Relaxed structures from a DFT study of these cases:
- N on Si's site with added H near the interface of Al2O3 on Si(001)
- N on Si's site near the interface of Al2O3 on Si(001)

They can include metastable forms and reference structures, such as a clean host or a free molecule. Learned potentials proposed many of the starting structures, and made any amorphous part.

A periodic cell (Al54H5O93Si104, charge +1), relaxed in r2SCAN:
256
Lattice="10.8885 0 0 0 10.8885 0 0.0498 0.3116 31.9149" pbc="T T T"
O 1.446 4.248 0.046
O 4.038 7.116 0.103
Si 8.381 2.587 0.529
Si 0.233 5.299 0.517
Si 5.107 5.938 0.513
Si 6.006 10.431 0.481
Si 7.736 8.763 0.63
Si 10.695 0.444 0.657
Si 2.562 3.19 0.678
Si 3.042 8.279 0.694
Si 6.885 1.339 1.812
Si 1.377 6.985 1.773
Si 6.802 6.98 1.834
Si 1.429 1.552 1.939
Si 9.564 4.17 1.87
Si 9.491 9.704 1.871
Si 4.107 4.351 1.955
Si 4.311 9.69 1.994
Si 5.552 2.861 3.095
Si 2.83 0.164 3.219
Si 8.207 5.598 3.153
Si 0.03 8.32 3.159
Si 8.201 0.138 3.337
Si 0.004 2.845 3.307
Si 2.716 5.695 3.268
Si 5.54 8.278 3.365
Si 4.219 1.532 4.526
Si 6.862 4.224 4.532
Si 1.421 9.667 4.544
Si 1.35 4.305 4.582
Si 9.555 6.963 4.557
Si 9.55 1.509 4.676
Si 4.103 6.971 4.664
Si 6.873 9.649 4.704
Si 2.995 3.117 5.737
Si 10.892 0.065 5.936
Si 5.511 5.588 5.932
Si 5.484 0.164 5.995
Si 8.178 2.889 5.978
Si 0.011 5.622 5.981
Si 2.739 8.332 5.981
Si 8.228 8.275 6.007
H 2.17 2.095 6.644
Si 9.541 4.243 7.335
Si 6.845 6.927 7.348
Si 1.388 6.968 7.346
Si 4.099 9.678 7.339
Si 6.845 1.517 7.358
Si 4.182 4.283 7.36
Si 9.57 9.637 7.366
Si 1.168 1.26 7.562
Si 8.212 0.135 8.705
Si 5.473 2.865 8.709
Si 2.757 5.596 8.693
Si 8.194 5.578 8.724
Si 0.039 8.305 8.729
Si 5.468 8.302 8.693
Si 10.854 2.878 8.751
Si 2.757 10.956 8.787
Si 4.104 1.509 10.057
Si 9.528 1.481 10.133
Si 1.401 4.221 10.051
Si 6.835 4.216 10.084
Si 4.124 6.932 10.082
Si 9.55 6.964 10.068
Si 6.848 9.655 10.054
Si 1.367 9.624 10.15
Si 5.505 0.165 11.381
Si 2.729 2.837 11.41
Si 0.03 5.599 11.387
Si 10.899 0.121 11.506
Si 8.146 2.844 11.475
Si 5.523 5.6 11.455
Si 2.75 8.258 11.462
Si 8.196 8.307 11.452
Si 4.151 4.165 12.71
Si 9.527 4.275 12.728
Si 4.168 9.672 12.693
Si 1.389 1.504 12.83
Si 1.364 6.904 12.815
Si 6.806 1.464 12.865
Si 6.89 6.952 12.87
Si 9.5 9.662 12.877
Si 2.809 5.495 14.034
Si 10.829 2.925 14.077
Si 5.517 8.409 14.12
Si 2.839 10.975 14.08
Si 5.428 2.846 14.188
Si 8.258 5.558 14.246
Si 10.861 8.257 14.19
Si 8.132 11.017 14.3
Si 4.135 6.96 15.274
Si 1.428 4.17 15.387
Si 1.417 9.662 15.386
Si 9.482 1.644 15.537
Si 4.082 1.454 15.578
Si 6.81 4.18 15.55
Si 9.582 6.924 15.707
Si 6.748 9.665 15.741
Si 0.435 0.586 16.44
Si 2.142 2.262 16.593
Si 2.659 8.128 16.63
Si 5.669 5.888 16.659
Si 0.506 5.79 16.776
Si 7.957 8.082 17.048
Si 5.577 0.418 17.117
Si 7.939 2.716 17.057
O 1.56 7.006 17.169
O 6.838 6.882 17.301
O 6.952 1.371 17.519
H 4.868 5.344 17.772
O 3.596 8.713 17.795
H 0.111 0.288 17.861
O 2.202 2.339 18.25
O 0.422 5.021 18.216
O 8.51 8.742 18.406
O 8.277 3.348 18.478
O 5.178 0.365 18.747
Al 1.616 0.844 19.307
Al 1.067 3.62 19.263
O 1.51 10.02 19.27
Al 7.02 0.879 19.427
Al 3.745 8.263 19.457
O 8.781 0.607 19.605
O 2.513 4.666 19.584
O 5.449 7.622 19.583
O 0.341 2.045 19.681
O 5.434 4.697 19.822
Al 1.175 6.043 19.762
O 7.932 5.618 19.859
Al 8.65 9.633 19.942
Al 6.269 6.161 20.023
O 2.261 7.469 19.999
O 10.703 7.202 20.092
Al 7.627 3.781 20.155
O 6.581 2.293 20.322
O 6.907 10.158 20.324
Al 0.869 8.777 20.354
Al 4.435 11.081 20.44
O 2.892 1.038 20.527
Al 9.829 1.6 20.633
Al 3.917 4.425 20.57
O 0.298 4.673 20.588
Al 9.132 6.633 20.706
O 4.289 9.383 20.717
O 10.184 9.63 20.8
Al 6.035 8.695 20.985
O 8.094 8.111 21.09
O 9.073 3.134 21.163
O 4.143 3.033 21.626
O 6.112 6.636 21.773
O 5.233 0.727 21.937
O 10.623 0.931 22.044
O 3.418 5.496 21.997
Al 2.825 1.908 22.07
Al 5.857 2.499 22.071
O 6.935 4.061 22.054
O 1.393 9.21 22.107
Al 10.447 4.437 22.154
O 9.094 5.691 22.234
O 1.538 3.115 22.387
Al 10.658 10.034 22.515
Al 4.662 6.468 22.746
O 6.234 9.136 22.748
O 7.375 1.67 22.911
Al 8.221 8.448 22.893
Al 6.681 10.93 22.918
Al 8.335 3.119 22.975
Al 2.186 4.648 22.977
O 0.732 5.607 23.058
Al 7.236 5.578 23.099
O 10.011 8.306 23.177
O 2.186 0.888 23.337
O 3.996 7.964 23.265
O 8.367 10.22 23.257
O 10.079 3.169 23.449
Al 2.442 8.77 23.407
Al 0.436 1.806 23.514
Al 10.918 6.996 23.947
O 5.299 2.734 23.966
O 5.502 5.573 23.978
O 7.671 7.149 23.959
O 10.769 10.819 24.245
O 7.961 4.35 24.311
Al 4.996 9.177 24.28
O 3.003 4.144 24.436
O 5.752 10.827 24.51
O 1.48 7.842 24.574
Al 4.769 4.211 24.707
O 3.217 9.756 24.727
Al 9.155 10.483 24.841
Al 2.161 0.441 25.087
Al 5.09 1.424 25.088
O 1.05 2.057 25.3
O 10.268 6.164 25.358
Al 8.883 5.07 25.59
Al 7.416 7.683 25.645
O 5.728 8.291 25.649
O 3.461 1.575 25.695
O 8.576 9.046 25.708
Al 2.331 3.155 25.847
O 8.582 0.609 26.194
Al 2.02 8.446 26.193
O 7.737 6.105 26.448
O 1.45 10.225 26.433
O 4.518 4.352 26.485
O 5.891 2.019 26.562
O 1.863 4.903 26.585
O 9.885 4.235 26.812
O 3.487 7.443 26.753
Al 0.293 5.757 26.914
Al 3.416 5.711 27.056
Al 7.371 1.373 27.173
O 0.817 7.529 27.185
Al 5.201 8.118 27.416
Al 8.248 9.757 27.369
O 2.76 2.888 27.722
Al 4.746 2.87 27.673
O 7.261 8.3 27.689
Al 0.419 10.875 27.726
Al 9.681 2.987 27.985
O 9.957 9.732 27.973
O 7.973 2.654 28.172
Al 7.628 6.601 28.171
O 7.067 10.894 28.219
O 10.632 1.533 28.325
O 5.669 6.549 28.26
O 4.688 9.428 28.382
O 9.447 6.904 28.541
Al 10.664 8.139 28.489
O 0.52 5.242 28.687
O 4.449 1.359 28.778
Al 1.918 4.206 28.816
O 3.333 5.285 28.839
Al 2.72 1.549 28.94
O 1.807 10.952 28.924
O 5.614 3.78 28.958
Al 5.466 10.758 29.108
O 7.969 5.233 29.293
Al 5.015 5.404 29.405
Al 7.298 3.643 29.519
Al 9.819 5.418 29.611
O 9.909 3.519 29.68
O 1.662 2.712 29.877
O 0.587 8.572 29.903
Al 10.873 2.087 30.151
Al 1.416 9.95 30.357
O 5.711 10.916 30.834
O 0.4 0.437 31.018
O 5.534 5.57 31.027
O 7.536 3.175 31.152
O 10.277 6.015 31.175
H 8.204 8.69 31.164
H 3.428 2.872 31.521
O 2.638 9.657 31.496
O 9.797 1.998 31.878

A periodic cell (Al54H5O93Si104, charge +1), relaxed in r2SCAN:
256
Lattice="10.8885 0 0 0 10.8885 0 0.0498 0.3116 31.9149" pbc="T T T"
O 1.437 4.238 0.05
O 4.03 7.12 0.093
Si 8.376 2.59 0.533
Si 0.229 5.296 0.521
Si 5.099 5.945 0.507
Si 6.007 10.433 0.48
Si 7.737 8.765 0.628
Si 10.702 0.452 0.656
Si 2.56 3.188 0.68
Si 3.03 8.269 0.707
Si 6.869 1.347 1.818
Si 1.378 6.964 1.8
Si 6.799 6.981 1.831
Si 1.432 1.552 1.949
Si 9.56 4.171 1.873
Si 4.098 4.366 1.95
Si 9.507 9.699 1.852
Si 4.312 9.687 1.987
Si 5.53 2.883 3.096
Si 2.844 0.153 3.221
Si 8.203 5.602 3.153
Si 0.031 8.318 3.162
Si 8.229 0.15 3.311
Si 0.01 2.859 3.312
Si 2.701 5.66 3.302
Si 5.525 8.271 3.36
Si 4.143 1.608 4.526
Si 6.856 4.23 4.533
Si 1.405 9.685 4.545
Si 1.382 4.244 4.641
Si 9.556 6.962 4.558
Si 9.572 1.503 4.674
Si 4.108 6.947 4.668
Si 6.928 9.614 4.655
Si 5.719 0.384 5.767
Si 0.06 0.122 5.966
Si 2.769 2.876 5.975
Si 8.215 2.917 5.961
Si 5.485 5.551 5.95
Si 10.895 5.601 5.966
Si 2.682 8.276 5.951
Si 8.249 8.277 6.027
H 4.666 10.505 6.686
Si 1.403 1.488 7.331
Si 4.125 4.226 7.332
Si 6.841 6.906 7.333
Si 6.902 1.574 7.386
Si 9.561 4.248 7.353
Si 1.363 6.932 7.364
Si 9.606 9.663 7.351
Si 3.871 9.443 7.572
Si 8.236 0.131 8.703
Si 0.026 2.849 8.694
Si 5.457 2.88 8.709
Si 2.763 5.572 8.696
Si 8.194 5.576 8.726
Si 5.499 8.244 8.748
Si 0.033 8.309 8.73
Si 2.675 0.141 8.791
Si 1.389 4.215 10.046
Si 4.117 1.494 10.057
Si 9.562 1.496 10.104
Si 6.834 4.214 10.086
Si 4.11 6.9 10.111
Si 9.547 6.965 10.07
Si 6.856 9.668 10.061
Si 1.34 9.645 10.155
Si 5.507 0.163 11.392
Si 2.729 2.831 11.4
Si 0.029 5.598 11.386
Si 10.88 0.127 11.518
Si 8.164 2.842 11.457
Si 5.522 5.582 11.475
Si 2.743 8.273 11.454
Si 8.195 8.306 11.457
Si 4.143 4.15 12.718
Si 9.526 4.275 12.727
Si 4.167 9.669 12.697
Si 1.39 1.503 12.829
Si 1.361 6.91 12.809
Si 6.819 1.468 12.86
Si 6.888 6.95 12.875
Si 9.491 9.662 12.886
Si 2.805 5.497 14.03
Si 10.829 2.926 14.076
Si 5.513 8.405 14.124
Si 2.836 10.974 14.081
Si 5.431 2.84 14.189
Si 8.258 5.554 14.247
Si 10.858 8.256 14.191
Si 8.127 11.017 14.307
Si 4.13 6.955 15.275
Si 1.426 4.172 15.387
Si 1.414 9.661 15.388
Si 9.482 1.643 15.539
Si 4.083 1.451 15.579
Si 6.807 4.178 15.551
Si 9.579 6.922 15.708
Si 6.743 9.664 15.745
Si 0.436 0.587 16.44
Si 2.143 2.264 16.592
Si 2.656 8.127 16.632
Si 5.665 5.885 16.661
Si 0.504 5.79 16.779
Si 7.955 8.08 17.049
Si 5.575 0.416 17.119
Si 7.937 2.715 17.058
O 1.556 7.005 17.173
O 6.835 6.879 17.301
O 6.95 1.37 17.52
H 4.864 5.342 17.774
O 3.596 8.711 17.794
H 0.113 0.29 17.861
O 2.204 2.339 18.249
O 0.421 5.019 18.217
O 8.508 8.74 18.407
O 8.275 3.347 18.478
O 5.177 0.363 18.749
Al 1.617 0.843 19.306
Al 1.07 3.619 19.263
O 1.512 10.019 19.269
Al 7.02 0.879 19.427
Al 3.746 8.263 19.457
O 8.781 0.607 19.605
O 2.516 4.667 19.58
O 5.45 7.623 19.581
O 0.342 2.044 19.68
O 5.439 4.696 19.821
Al 1.178 6.043 19.761
O 7.934 5.619 19.858
Al 8.65 9.633 19.942
Al 6.271 6.162 20.02
O 2.263 7.468 20
O 10.705 7.201 20.092
Al 7.625 3.782 20.155
O 6.581 2.293 20.323
O 6.907 10.159 20.326
Al 0.87 8.777 20.353
Al 4.435 11.079 20.441
O 2.893 1.038 20.527
Al 9.83 1.601 20.632
Al 3.92 4.424 20.568
O 0.304 4.671 20.59
Al 9.133 6.634 20.705
O 4.29 9.382 20.718
O 10.185 9.63 20.798
Al 6.036 8.694 20.985
O 8.095 8.111 21.09
O 9.074 3.135 21.161
O 4.144 3.033 21.623
O 6.113 6.638 21.77
O 5.232 0.727 21.938
O 10.623 0.931 22.042
O 3.42 5.496 21.994
Al 2.827 1.907 22.07
Al 5.857 2.499 22.071
O 6.936 4.062 22.053
O 1.394 9.211 22.106
Al 10.448 4.439 22.153
O 9.095 5.692 22.233
O 1.541 3.113 22.388
Al 10.659 10.035 22.514
Al 4.663 6.469 22.744
O 6.236 9.136 22.748
O 7.375 1.671 22.91
Al 8.222 8.449 22.893
Al 6.683 10.93 22.916
Al 8.336 3.119 22.973
Al 2.188 4.648 22.975
O 0.733 5.607 23.058
Al 7.237 5.579 23.097
O 10.012 8.307 23.175
O 2.187 0.886 23.334
O 3.997 7.964 23.263
O 8.37 10.221 23.253
O 10.08 3.17 23.447
Al 2.444 8.771 23.405
Al 0.438 1.807 23.511
Al 10.92 6.997 23.945
O 5.3 2.735 23.963
O 5.503 5.574 23.975
O 7.673 7.149 23.957
O 10.771 10.819 24.244
O 7.963 4.351 24.309
Al 4.998 9.177 24.279
O 3.005 4.146 24.436
O 5.754 10.827 24.509
O 1.481 7.843 24.572
Al 4.771 4.212 24.705
O 3.219 9.756 24.726
Al 9.156 10.485 24.838
Al 2.162 0.441 25.084
Al 5.092 1.424 25.085
O 1.052 2.057 25.297
O 10.269 6.165 25.357
Al 8.884 5.071 25.588
Al 7.417 7.683 25.644
O 5.729 8.291 25.647
O 3.462 1.575 25.69
O 8.576 9.048 25.704
Al 2.334 3.154 25.844
O 8.581 0.611 26.19
Al 2.022 8.448 26.19
O 7.738 6.105 26.446
O 1.453 10.226 26.432
O 4.522 4.354 26.483
O 5.892 2.021 26.559
O 1.864 4.903 26.586
O 9.886 4.236 26.809
O 3.488 7.444 26.751
Al 0.293 5.759 26.913
Al 3.419 5.713 27.052
Al 7.372 1.375 27.17
O 0.819 7.531 27.182
Al 5.203 8.119 27.414
Al 8.248 9.759 27.364
O 2.764 2.888 27.716
Al 4.749 2.872 27.671
O 7.263 8.301 27.685
Al 0.422 10.876 27.725
Al 9.683 2.989 27.983
O 9.958 9.735 27.966
O 7.975 2.656 28.17
Al 7.629 6.601 28.169
O 7.069 10.896 28.217
O 10.636 1.536 28.321
O 5.671 6.551 28.258
O 4.69 9.43 28.38
O 9.448 6.904 28.537
Al 10.663 8.142 28.484
O 0.52 5.243 28.685
O 4.451 1.361 28.776
Al 1.92 4.208 28.806
O 3.335 5.287 28.835
Al 2.722 1.551 28.936
O 1.81 10.952 28.924
O 5.617 3.781 28.956
Al 5.468 10.76 29.105
O 7.971 5.235 29.294
Al 5.016 5.405 29.402
Al 7.301 3.645 29.519
Al 9.821 5.421 29.611
O 9.909 3.521 29.679
O 1.665 2.717 29.869
O 0.582 8.58 29.899
Al 10.876 2.093 30.148
Al 1.411 9.954 30.359
O 5.708 10.916 30.834
O 0.402 0.45 31.013
O 5.533 5.574 31.025
O 7.536 3.173 31.151
O 10.281 6.019 31.174
H 8.199 8.689 31.162
H 3.429 2.872 31.523
O 2.608 9.653 31.522
O 9.792 2 31.887

A periodic cell (Al54H5O93Si104, net moment 1 μB), relaxed in r2SCAN:
256
Lattice="10.8885 0 0 0 10.8885 0 0.0498 0.3116 31.9149" pbc="T T T"
O 1.461 4.226 0.029
O 4.049 7.077 0.102
Si 8.381 2.567 0.542
Si 0.249 5.279 0.521
Si 5.122 5.905 0.524
Si 6.02 10.415 0.485
Si 7.752 8.746 0.623
Si 10.714 0.427 0.667
Si 2.572 3.163 0.675
Si 3.055 8.239 0.706
Si 6.884 1.319 1.833
Si 1.399 6.942 1.798
Si 6.822 6.957 1.827
Si 9.578 4.15 1.872
Si 9.525 9.675 1.852
Si 1.44 1.538 1.954
Si 4.122 4.306 1.955
Si 4.327 9.664 1.99
Si 5.53 2.82 3.143
Si 2.855 0.142 3.223
Si 8.218 5.577 3.158
Si 0.052 8.298 3.164
Si 8.248 0.118 3.315
Si 0.019 2.844 3.323
Si 2.722 5.617 3.28
Si 5.558 8.251 3.358
Si 6.868 4.199 4.538
Si 1.429 9.667 4.542
Si 4.162 1.527 4.59
Si 1.394 4.236 4.642
Si 4.122 6.913 4.631
Si 9.575 6.946 4.557
Si 9.577 1.485 4.678
Si 6.926 9.624 4.666
Si 5.565 0.166 5.923
Si 5.505 5.543 5.941
Si 2.747 8.271 5.921
Si 0.078 0.108 5.963
Si 2.783 2.867 5.967
Si 8.204 2.879 5.976
Si 0.033 5.607 5.973
Si 8.261 8.269 6.008
Si 4.37 9.443 7.103
Si 1.358 1.548 7.32
Si 4.136 4.225 7.324
Si 9.557 4.249 7.342
Si 6.882 6.884 7.327
Si 1.405 6.963 7.349
Si 9.608 9.662 7.342
Si 6.859 1.516 7.358
H 3.427 10.315 8.069
Si 8.239 0.144 8.694
Si 5.477 2.881 8.693
Si 10.899 2.882 8.695
Si 2.778 5.587 8.684
Si 8.219 5.572 8.717
Si 5.55 8.241 8.692
Si 0.052 8.323 8.713
Si 2.485 0.392 8.968
Si 1.396 4.236 10.039
Si 6.866 9.669 10.04
Si 9.562 1.511 10.098
Si 4.129 1.57 10.099
Si 6.84 4.226 10.073
Si 4.127 6.943 10.066
Si 9.561 6.983 10.058
Si 1.316 9.667 10.17
Si 5.513 0.17 11.371
Si 2.733 2.883 11.428
Si 8.163 2.857 11.449
Si 0.037 5.62 11.377
Si 5.526 5.615 11.445
Si 2.757 8.297 11.428
Si 8.204 8.323 11.446
Si 10.87 0.148 11.526
Si 4.148 4.208 12.725
Si 9.529 4.294 12.715
Si 4.17 9.692 12.685
Si 1.389 1.528 12.829
Si 6.813 1.486 12.848
Si 1.367 6.943 12.793
Si 6.892 6.969 12.86
Si 9.48 9.687 12.89
Si 2.805 5.542 14.034
Si 10.827 2.949 14.073
Si 5.517 8.425 14.111
Si 2.84 10.997 14.074
Si 5.432 2.868 14.178
Si 8.261 5.574 14.237
Si 10.86 8.283 14.181
Si 8.116 0.152 14.307
Si 4.136 6.988 15.283
Si 1.429 4.199 15.379
Si 1.42 9.681 15.383
Si 9.481 1.663 15.536
Si 6.814 4.197 15.547
Si 4.087 1.476 15.571
Si 9.584 6.944 15.699
Si 6.741 9.681 15.742
Si 0.444 0.612 16.429
Si 2.147 2.288 16.582
Si 2.659 8.151 16.636
Si 5.671 5.904 16.657
Si 0.508 5.812 16.773
Si 7.957 8.097 17.044
Si 5.573 0.431 17.113
Si 7.939 2.73 17.056
O 1.561 7.026 17.181
O 6.839 6.896 17.311
O 6.949 1.385 17.525
H 4.871 5.359 17.771
O 3.586 8.738 17.81
H 0.13 0.321 17.857
O 2.195 2.358 18.245
O 0.424 5.04 18.216
O 8.507 8.751 18.41
O 8.275 3.353 18.485
O 5.178 0.377 18.751
Al 1.61 0.856 19.292
Al 1.065 3.631 19.255
O 1.499 10.032 19.282
Al 7.015 0.889 19.421
Al 3.737 8.273 19.464
O 8.778 0.614 19.609
O 2.509 4.676 19.589
O 5.439 7.628 19.595
O 0.34 2.057 19.686
O 5.433 4.701 19.828
Al 1.169 6.053 19.755
O 7.929 5.623 19.864
Al 8.646 9.64 19.943
Al 6.266 6.167 20.024
O 2.256 7.478 20.01
O 10.698 7.212 20.097
Al 7.624 3.785 20.155
O 6.579 2.298 20.327
O 6.905 10.167 20.331
Al 4.431 0.203 20.436
Al 0.862 8.785 20.358
O 2.887 1.049 20.52
Al 9.828 1.607 20.633
Al 3.914 4.43 20.571
O 0.291 4.683 20.585
Al 9.129 6.638 20.709
O 4.285 9.395 20.722
O 10.175 9.634 20.808
Al 6.03 8.706 20.986
O 8.088 8.114 21.095
O 9.072 3.14 21.168
O 4.138 3.038 21.628
O 6.112 6.633 21.779
O 5.228 0.733 21.938
O 10.617 0.937 22.047
O 3.417 5.5 21.999
Al 2.816 1.913 22.065
Al 5.853 2.502 22.073
O 6.932 4.063 22.058
O 1.387 9.217 22.113
Al 10.446 4.439 22.151
O 9.092 5.695 22.238
O 1.529 3.121 22.381
Al 10.65 10.04 22.519
Al 4.661 6.47 22.749
O 6.228 9.139 22.75
O 7.374 1.672 22.912
Al 8.217 8.449 22.896
Al 6.678 10.933 22.915
Al 8.332 3.122 22.976
Al 2.184 4.65 22.975
O 0.73 5.609 23.06
Al 7.232 5.58 23.101
O 10.007 8.307 23.183
O 2.182 0.897 23.338
O 3.992 7.965 23.267
O 8.365 10.223 23.254
Al 2.439 8.773 23.409
Al 0.432 1.81 23.516
O 10.076 3.174 23.453
O 5.301 2.733 23.968
O 5.497 5.574 23.983
Al 10.914 6.995 23.951
O 7.665 7.151 23.962
O 10.762 10.823 24.247
O 7.957 4.35 24.312
Al 4.993 9.18 24.282
O 3.004 4.132 24.426
O 5.751 10.829 24.511
O 1.477 7.844 24.575
Al 4.765 4.21 24.708
O 3.217 9.764 24.722
Al 9.147 10.489 24.841
Al 2.159 0.446 25.09
Al 5.088 1.425 25.092
O 1.05 2.061 25.301
O 10.261 6.161 25.359
Al 8.88 5.063 25.594
O 5.721 8.289 25.649
O 3.459 1.578 25.701
Al 7.411 7.68 25.651
O 8.563 9.051 25.703
Al 2.327 3.164 25.852
O 8.576 0.618 26.187
Al 2.013 8.441 26.198
O 7.731 6.098 26.448
O 1.447 10.222 26.433
O 4.507 4.348 26.485
O 1.86 4.915 26.55
O 5.89 2.022 26.562
O 9.883 4.224 26.811
O 3.481 7.439 26.758
Al 0.292 5.747 26.913
Al 3.402 5.706 27.06
Al 7.369 1.375 27.176
O 0.812 7.522 27.181
Al 5.196 8.111 27.418
Al 8.24 9.754 27.367
O 2.749 2.896 27.731
Al 4.739 2.867 27.675
O 7.263 8.29 27.683
Al 0.421 10.862 27.739
Al 9.685 2.978 27.992
O 9.95 9.724 27.961
O 7.974 2.651 28.177
Al 7.627 6.589 28.174
O 7.063 10.89 28.212
O 10.628 1.519 28.332
O 5.666 6.544 28.263
O 4.69 9.427 28.378
O 9.449 6.888 28.532
Al 10.656 8.132 28.484
O 0.527 5.229 28.68
O 4.444 1.355 28.772
O 3.329 5.281 28.844
Al 2.714 1.542 28.943
Al 1.918 4.196 28.867
O 1.816 10.937 28.923
O 5.614 3.776 28.953
Al 5.465 10.754 29.115
O 7.972 5.224 29.295
Al 5.014 5.398 29.412
Al 7.295 3.637 29.531
Al 9.825 5.408 29.617
O 9.918 3.514 29.681
O 1.655 2.693 29.884
O 0.582 8.578 29.886
Al 10.863 2.073 30.175
Al 1.425 9.937 30.367
O 5.719 10.911 30.834
O 0.421 0.43 31.019
O 5.547 5.545 31.026
O 7.548 3.154 31.152
O 10.304 6.007 31.169
H 8.213 8.68 31.151
H 3.426 2.84 31.508
O 2.644 9.606 31.493
O 9.799 1.972 31.874
